Relaxed crystal structures

Nd2Co2In (Cmmm), relaxed in r2SCAN:
{"group": "Cmmm", "cell": {"a": 3.903, "b": 14.214, "c": 4.108}, "sites": [["Nd", "4i", 0, 0.1343, 0], ["Co", "4j", 0, 0.289, 0.5], ["In", "2c", 0.5, 0, 0.5]]}

Nd2CoN3 (Immm), relaxed in r2SCAN:
{"group": "Immm", "cell": {"a": 3.574, "b": 3.758, "c": 12.458}, "sites": [["Nd", "4i", 0, 0, 0.3535], ["Co", "2a", 0, 0, 0], ["N", "2d", 0.5, 0, 0.5], ["N", "4i", 0, 0, 0.1568]]}

Nd5CoTe2 (Pbam), relaxed in r2SCAN:
{"group": "Pbam", "cell": {"a": 8.188, "b": 12.672, "c": 4.494}, "sites": [["Nd", "2a", 0, 0, 0], ["Nd", "4g", 0.1298, 0.3051, 0], ["Nd", "4h", 0.1899, 0.5613, 0.5], ["Co", "2c", 0, 0.5, 0], ["Te", "4h", 0.0821, 0.8234, 0.5]]}

Nd5CoTe2 (I4/mcm), relaxed in r2SCAN:
{"group": "I4/mcm", "cell": {"a": 12.119, "c": 6.433}, "sites": [["Nd", "4b", 0, 0.5, 0.25], ["Nd", "16k", 0.0661, 0.1977, 0], ["Co", "4a", 0, 0, 0.25], ["Te", "8h", 0.1654, 0.6654, 0]]}

Nd2CoOs3 (R-3m), relaxed in r2SCAN:
{"group": "R-3m", "cell": {"a": 5.318, "c": 13.426}, "sites": [["Nd", "6c", 0, 0, 0.3762], ["Co", "3a", 0, 0, 0], ["Os", "9d", 0.5, 0, 0.5]]}

Nd2CoS (Cmcm), relaxed in r2SCAN:
{"group": "Cmcm", "cell": {"a": 4.077, "b": 23.65, "c": 4.005}, "sites": [["Nd", "4c", 0, 0.0673, 0.25], ["Nd", "4c", 0, 0.3104, 0.25], ["Co", "4c", 0, 0.4774, 0.25], ["S", "4c", 0, 0.1903, 0.25]]}

Nd2CoS (R-3m), relaxed in r2SCAN:
{"group": "R-3m", "cell": {"a": 3.945, "c": 21.69}, "sites": [["Nd", "6c", 0, 0, 0.2518], ["Co", "3a", 0, 0, 0], ["S", "3b", 0, 0, 0.5]]}
